Relaxed structures from a DFT study of an O vacancy near the interface of amorphous HfO2 on amorphous InGaZn4O7

They can include metastable forms and reference structures, such as a clean host or a free molecule. Learned potentials proposed many of the starting structures, and made any amorphous part.

A reaction's end (Ga11H2Hf40In11O156Zn44), relaxed in HSE06:
264
Lattice="11 0 0 0 11 0 0 0 26.5684" pbc="T T T"
O 4.388 8.602 0.122
O 10.944 7.114 0.547
O 2.947 6.47 0.642
In 1.479 2.515 0.848
O 6.76 8.952 0.919
O 9.708 9.494 0.877
Zn 0.15 10.788 1.047
Zn 7.335 7.088 1.101
O 6.156 5.537 1.321
Zn 5.896 1.772 1.434
Zn 2.856 8.361 1.43
O 1.294 4.474 1.459
O 1.86 9.961 1.454
O 5.154 10.96 1.52
In 7.969 10.489 1.572
O 10.864 1.581 2.012
Zn 4.407 6.018 1.973
Zn 3.311 0.053 2.162
Zn 10.153 7.906 2.184
O 7.816 1.413 2.275
O 2.621 1.857 2.468
Zn 5.521 9.13 2.5
O 5.391 3.207 2.598
O 8.876 4.102 2.685
Zn 6.896 4.353 2.709
Ga 9.294 2.344 2.756
O 8.417 7.22 2.781
O 4.21 7.796 2.878
Zn 1.466 5.156 3.211
O 3.448 5.399 3.607
O 7.026 9.937 3.579
Zn 0.976 1.825 3.715
In 3.729 3.192 3.742
O 0.093 6.473 3.669
O 10.242 9.139 3.926
O 3.947 10.561 4.022
In 9.022 5.677 4.123
Zn 5.744 0.173 4.43
O 1.715 3.508 4.424
Zn 8.186 8.644 4.422
O 9.939 1.85 4.491
O 7.071 4.851 4.634
Ga 3.594 7.024 4.605
O 2.161 8.327 4.586
Zn 10.114 10.916 4.72
Ga 0.379 7.916 4.786
O 4.999 2.046 5.049
O 1.247 0.279 5.085
Ga 2.703 10.004 5.179
Zn 6.356 3.332 5.508
O 8.252 7.164 5.666
O 5.015 7.36 5.72
Zn 1.013 4.647 5.899
O 10.011 4.92 5.859
Zn 9.534 3.019 6.094
Zn 6.49 6.116 6.088
O 8.857 10.395 6.1
O 2.341 6.056 6.229
O 5.954 10.808 6.421
O 0.053 7.904 6.588
Ga 1.167 1.3 6.652
O 7.74 2.383 6.741
Zn 4.644 1.305 6.789
Ga 7.637 0.476 6.939
O 0.435 2.943 6.906
O 5.323 4.465 6.895
Zn 5.272 8.921 6.86
O 3.227 9.46 6.902
In 9.42 6.522 7.313
Zn 10.116 9.525 7.343
O 2.83 1.083 7.403
Zn 3.678 5.292 7.454
Zn 1.987 7.642 7.546
O 0.118 0.211 7.704
O 7.577 5.517 7.999
O 5.196 2.002 8.545
In 6.513 3.664 8.465
O 6.232 8.316 8.464
Ga 2.632 10.417 8.503
O 7.668 0.219 8.745
Zn 0.608 3.853 8.697
O 10.636 5.54 8.72
O 9.315 8.34 8.729
O 3.483 6.854 8.764
O 2.563 4.13 8.902
O 1.464 9.019 8.916
Zn 3.271 2.341 9.235
Ga 0.224 0.854 9.436
Zn 5.71 0.458 9.575
In 6.698 6.466 9.631
O 4.151 10.218 9.648
Zn 4.522 8.283 9.722
O 2.024 0.76 9.82
O 10.667 2.534 9.764
In 7.656 9.31 9.86
O 5.317 4.904 10.062
In 10.839 8.837 10.229
Zn 8.191 1.332 10.367
O 7.299 3.114 10.436
In 3.274 5.533 10.406
Ga 10.206 5.872 10.444
O 10.109 10.782 10.354
O 8.379 6.054 10.897
O 6.199 7.998 10.976
O 3.959 2.142 11.102
O 0.458 7.066 11.103
O 6.864 10.956 11.079
Zn 5.501 3.339 11.399
O 8.947 8.814 11.511
In 3.311 0.041 11.566
O 3.701 7.322 11.572
Zn 10.748 2.606 11.712
Zn 8.407 4.216 11.677
O 10.402 4.517 11.678
O 1.552 9.966 12.022
O 9.068 1.557 12.126
O 2.418 4.727 12.133
Zn 2.025 8.121 12.092
Zn 9.504 10.572 12.242
Zn 2.653 2.709 12.492
Zn 8.253 7.33 12.559
Ga 5.133 7.976 12.617
O 4.686 9.78 12.63
Zn 0.661 5.562 12.898
Zn 6.368 10.738 12.934
O 0.913 1.935 13.049
O 5.111 3.997 13.23
O 3.625 0.957 13.514
O 6.468 6.942 13.456
O 8.184 3.926 13.641
O 6.415 1.598 13.664
Ga 8.184 2.062 13.707
O 1.477 7.255 13.707
Zn 3.424 4.978 13.828
Zn 1.037 10.898 13.765
O 9.471 6.553 13.903
O 10.162 9.875 13.931
Zn 6.491 5.006 14.035
Zn 10.698 7.981 14.315
O 7.122 9.51 14.288
H 9.041 1.013 14.497
O 2.877 3.181 14.498
O 0.227 4.618 14.519
Zn 4.061 10.275 14.614
Hf 4.737 2.257 14.689
O 4.481 8.156 14.664
O 2.185 9.781 14.996
Hf 0.909 2.773 15.064
Hf 9.36 4.988 15.299
Hf 2.542 7.737 15.416
Hf 8.708 10.151 15.402
O 3.091 5.792 15.539
Hf 6.516 7.752 15.511
O 0.775 0.845 15.59
O 7.299 5.766 15.642
O 9.886 2.925 15.748
O 4.846 0.708 16.014
O 5.072 3.778 16.1
O 0.603 7.871 16.142
O 8.439 8.234 16.126
O 7.737 0.643 16.438
H 7.934 3.794 16.38
O 10.184 9.899 16.704
O 1.748 3.338 16.856
O 5.923 9.159 16.942
Hf 1.235 10.292 16.875
O 5.431 6.635 17.017
O 9.733 5.865 17.093
Hf 3.339 4.622 17.181
O 2.888 8.76 17.209
Hf 8.851 2.195 17.353
Hf 6.575 4.813 17.458
Hf 10.114 7.887 17.495
Hf 5.945 0.116 17.614
O 1.972 0.688 18.05
Hf 4.503 8.015 18.15
O 10.238 0.995 18.263
O 7.371 3.055 18.417
O 10.234 3.487 18.373
O 2.978 6.24 18.366
Hf 0.95 2.294 18.535
O 4.889 4.337 18.538
O 0.375 9.292 18.668
O 7.665 5.943 18.822
O 7.569 0.407 18.93
O 8.757 8.676 18.907
O 4.792 9.963 18.901
O 5.155 1.554 19.191
O 2.348 3.814 19.21
O 0.169 6.695 19.202
Hf 9.541 5.153 19.281
Hf 9.373 10.604 19.55
O 5.596 7.491 19.829
Hf 4.21 3.263 20.111
Hf 1.826 5.691 20.081
Hf 7.655 7.698 20.277
Hf 7.237 2.052 20.377
Hf 1.122 8.872 20.43
Hf 4.401 0.018 20.52
O 0.7 2.018 20.535
O 8.607 3.744 20.589
O 2.43 10.374 20.568
O 2.701 7.571 20.668
O 9.036 1.198 20.786
O 10.952 4.694 20.806
O 8.99 6.463 20.99
O 5.895 3.455 21.135
O 10.883 10.392 21.052
O 3.385 1.69 21.192
O 3.538 4.992 21.208
O 8.364 9.557 21.263
O 6.197 0.521 21.391
Hf 10.085 2.777 21.563
Hf 4.692 7.403 21.676
Hf 1.621 0.762 21.881
O 4.716 9.477 21.856
O 10.979 8.002 22.05
O 6.71 8.017 22.151
O 1.397 5.935 22.347
Hf 10.207 5.901 22.514
O 5.756 5.911 22.627
O 7.751 2.469 22.7
Hf 6.586 10.056 22.714
Hf 9.888 9.864 22.838
O 10.852 1.171 22.948
O 1.708 3.211 22.941
Hf 6.551 4.087 22.998
O 1.643 9.735 22.991
Hf 2.916 4.653 23.144
O 10.283 3.936 23.234
O 3.575 7.31 23.368
O 8.263 5.48 23.469
Hf 1.545 7.714 23.455
O 4.614 3.504 23.647
O 8.286 10.868 23.566
O 2.389 0.988 23.802
O 8.857 8.25 23.763
Hf 7.109 7.094 24.085
O 5.719 0.588 24.219
Hf 0.515 2.466 24.51
O 10.964 6.727 24.481
O 6.057 8.897 24.493
Hf 7.743 1.498 24.649
O 10.789 9.671 24.728
Hf 4.068 1.889 24.861
Zn 9.127 4.129 24.93
O 2.456 5.678 24.852
O 7.184 3.572 24.99
Hf 1.848 10.429 25.009
O 9.531 2.085 25.117
O 5.604 6.116 25.242
O 2.147 8.412 25.276
Hf 3.909 7.151 25.464
O 2.389 2.915 25.583
Hf 9.853 8.105 25.642
O 3.668 0.028 25.767
O 10.977 4.107 25.75
O 8.186 7.026 25.903
O 0.82 0.883 26.046
Hf 5.552 10.172 26.067
O 7.269 0.363 26.308
Zn 5.902 4.4 26.268
O 5.11 2.596 26.383
Hf 1.09 5.645 26.4

A reaction's end (Ga11Hf40In11O156Zn44), relaxed in HSE06:
262
Lattice="11 0 0 0 11 0 0 0 26.5684" pbc="T T T"
O 4.371 8.578 0.055
O 10.928 7.102 0.508
O 2.95 6.421 0.577
O 9.692 9.48 0.85
In 1.495 2.49 0.872
O 6.727 8.945 0.924
Zn 7.331 7.093 1.123
Zn 0.121 10.784 1.059
O 6.152 5.545 1.312
O 1.88 9.967 1.27
O 1.246 4.458 1.428
Zn 2.864 8.343 1.395
Zn 5.893 1.766 1.464
O 5.152 10.952 1.513
In 7.959 10.463 1.598
O 10.864 1.562 2.001
Zn 4.393 5.996 1.961
Zn 3.299 0.026 2.149
Zn 10.159 7.875 2.179
O 7.809 1.402 2.268
O 2.622 1.827 2.478
O 5.37 3.225 2.572
O 8.883 4.093 2.649
Zn 5.51 9.111 2.555
Zn 6.9 4.346 2.701
Ga 9.29 2.334 2.759
O 8.418 7.213 2.768
O 4.174 7.781 2.825
Zn 1.44 5.133 3.196
O 3.426 5.383 3.574
O 0.095 6.486 3.621
O 7.03 9.922 3.578
Zn 0.967 1.81 3.74
In 3.729 3.187 3.761
O 10.257 9.141 3.889
O 3.963 10.522 3.991
In 9.039 5.662 4.111
Zn 5.755 0.204 4.405
O 1.704 3.505 4.406
O 9.948 1.839 4.483
Zn 8.213 8.651 4.456
O 7.096 4.826 4.609
Ga 3.572 6.986 4.608
O 2.167 8.319 4.551
Zn 10.133 10.902 4.731
Ga 0.386 7.916 4.762
O 5.005 2.037 5.044
O 1.259 0.261 5.105
Ga 2.722 9.982 5.178
Zn 6.379 3.316 5.505
O 5.063 7.354 5.616
O 8.291 7.141 5.656
O 10.065 4.91 5.834
Zn 1.059 4.632 5.914
Zn 9.57 3.016 6.102
Zn 6.524 6.101 6.058
O 8.893 10.332 6.106
O 2.409 6.049 6.222
O 5.992 10.803 6.382
O 0.098 7.887 6.573
Ga 1.18 1.284 6.679
O 7.777 2.343 6.736
Zn 5.361 8.924 6.7
Zn 4.675 1.281 6.797
Ga 7.68 0.433 6.937
O 0.465 2.937 6.935
O 5.389 4.475 6.901
O 3.264 9.417 6.89
In 9.493 6.494 7.302
O 2.851 1.048 7.417
Zn 10.186 9.505 7.371
Zn 3.71 5.231 7.462
Zn 1.989 7.619 7.553
O 0.104 0.234 7.752
O 7.713 5.418 7.96
O 6.358 8.262 8.296
In 6.636 3.561 8.407
Ga 2.668 10.396 8.486
O 5.232 1.967 8.555
Zn 0.647 3.825 8.735
O 10.753 5.555 8.736
O 7.687 0.175 8.757
O 3.494 6.839 8.824
O 9.421 8.348 8.784
O 2.622 4.08 8.892
O 1.474 9.028 8.918
Zn 3.33 2.295 9.235
Zn 4.648 8.31 9.36
Ga 0.249 0.868 9.481
In 6.752 6.381 9.512
Zn 5.793 0.449 9.614
O 4.21 10.199 9.612
In 7.715 9.265 9.79
O 2.052 0.723 9.856
O 10.685 2.538 9.864
O 5.384 4.839 10.064
In 10.91 8.901 10.327
Zn 8.33 1.276 10.426
O 7.393 3.009 10.44
In 3.337 5.454 10.41
Ga 10.293 5.884 10.451
O 10.097 10.881 10.483
O 8.436 6.099 10.848
O 6.112 7.938 10.781
O 4.03 2.035 11.139
O 0.488 7.088 11.197
O 6.964 10.957 11.163
Zn 5.575 3.283 11.354
Zn 8.418 4.239 11.55
O 8.934 8.818 11.528
In 3.34 10.968 11.528
O 10.406 4.515 11.716
Zn 10.745 2.582 11.82
O 1.625 9.821 12.042
O 2.292 4.606 12.06
O 3.727 6.849 12.092
Zn 2.107 7.964 12.181
Zn 9.28 10.563 12.306
Zn 2.706 2.699 12.408
Ga 5.21 7.898 12.39
Zn 8.31 7.288 12.505
O 9.146 1.541 12.565
O 4.691 9.645 12.556
Zn 0.659 5.519 12.942
O 1.03 1.777 13.046
Zn 6.286 10.836 12.984
O 5.097 3.98 13.171
O 6.481 7.028 13.447
O 8.112 4.195 13.492
O 3.883 0.824 13.638
Zn 3.472 5.157 13.586
Zn 0.967 10.823 13.709
O 1.454 7.203 13.839
O 6.562 1.648 13.874
Ga 8.225 2.378 13.923
O 9.534 6.638 13.906
Zn 6.402 5.08 13.961
O 10.121 9.924 13.987
O 7.074 9.547 14.302
O 2.927 3.144 14.397
Zn 10.772 8.06 14.353
Zn 3.911 10.094 14.464
O 0.142 4.437 14.552
Hf 4.81 2.33 14.72
O 4.397 8.256 14.928
Hf 1.066 2.715 14.979
O 2.026 9.781 15.063
Hf 9.313 5.109 15.174
O 3.094 5.747 15.421
Hf 6.448 7.837 15.447
Hf 8.688 10.04 15.449
O 9.181 2.868 15.474
O 7.268 5.704 15.623
Hf 2.504 7.656 15.603
O 0.564 0.958 15.748
O 5.107 3.964 16.059
O 8.38 8.181 16.138
O 0.559 7.868 16.245
O 7.831 0.623 16.336
O 4.929 1.142 16.317
O 1.869 3.246 16.775
O 10.128 9.865 16.795
O 5.996 9.365 16.904
Hf 1.165 10.3 16.938
O 9.656 5.841 17.005
O 5.426 6.838 17.009
Hf 3.329 4.604 17.09
O 2.87 8.839 17.322
Hf 8.963 2.082 17.386
Hf 6.478 5.057 17.452
Hf 6.073 0.328 17.619
Hf 10.059 7.846 17.574
O 7.708 3.535 17.84
O 2.085 0.646 18.032
O 10.401 3.448 18.077
O 2.687 6.169 18.147
Hf 4.639 8.344 18.091
O 10.385 0.94 18.366
Hf 1.071 2.255 18.485
O 4.868 4.465 18.533
O 7.782 0.837 18.825
O 7.681 6.112 18.793
O 0.355 9.264 18.762
O 8.691 8.788 18.908
O 4.941 10.179 18.915
Hf 9.481 5.037 19.11
O 0.021 6.608 19.082
O 2.395 3.768 19.17
O 5.361 1.702 19.322
Hf 9.449 10.621 19.627
O 5.578 7.608 19.78
Hf 1.763 5.676 19.926
Hf 4.259 3.351 20.116
Hf 7.668 7.7 20.275
O 8.685 3.559 20.351
O 0.785 1.998 20.502
Hf 1.203 8.942 20.501
Hf 4.468 0.093 20.589
Hf 7.242 2.053 20.605
O 10.948 4.637 20.648
O 2.683 7.535 20.569
O 2.511 10.435 20.592
O 8.965 6.377 20.934
O 9.057 1.131 20.958
O 5.958 3.616 21.12
O 10.939 10.45 21.075
O 3.462 1.76 21.221
O 3.467 5.009 21.166
O 8.404 9.55 21.287
O 6.273 0.472 21.447
Hf 10.199 2.757 21.497
Hf 4.656 7.427 21.637
Hf 1.678 0.803 21.926
O 4.74 9.5 21.856
O 10.961 8.039 22.015
O 6.709 7.991 22.129
O 1.318 5.928 22.299
Hf 10.181 5.899 22.453
O 5.67 5.939 22.582
O 7.601 2.508 22.697
Hf 6.639 9.987 22.766
O 10.877 1.165 22.95
O 1.632 3.152 22.894
Hf 9.901 9.94 22.853
O 1.661 9.726 22.974
O 10.21 3.95 23.123
Hf 6.45 4.159 23.068
Hf 2.817 4.637 23.082
O 3.525 7.343 23.317
O 8.209 5.504 23.445
Hf 1.488 7.702 23.459
O 4.53 3.518 23.631
O 8.284 10.931 23.565
O 2.415 0.964 23.833
O 8.785 8.349 23.783
Hf 7.1 7.109 24.108
O 5.703 0.594 24.235
O 10.876 6.741 24.422
Hf 0.478 2.44 24.541
O 6.037 8.893 24.488
Hf 7.68 1.513 24.681
O 10.803 9.667 24.714
O 2.387 5.691 24.77
Hf 4.057 1.892 24.883
Zn 9.104 4.155 24.877
O 7.173 3.594 25.009
O 9.498 2.104 25.074
Hf 1.862 10.408 25.064
O 5.584 6.07 25.183
O 2.111 8.378 25.272
Hf 3.886 7.124 25.414
O 2.361 2.924 25.586
Hf 9.823 8.124 25.641
O 10.944 4.136 25.659
O 3.667 0.046 25.8
O 8.162 7.029 25.898
O 0.79 0.886 26.023
Hf 5.54 10.169 26.097
O 7.281 0.341 26.305
Zn 5.905 4.396 26.314
O 5.127 2.586 26.38
Hf 1.073 5.631 26.383
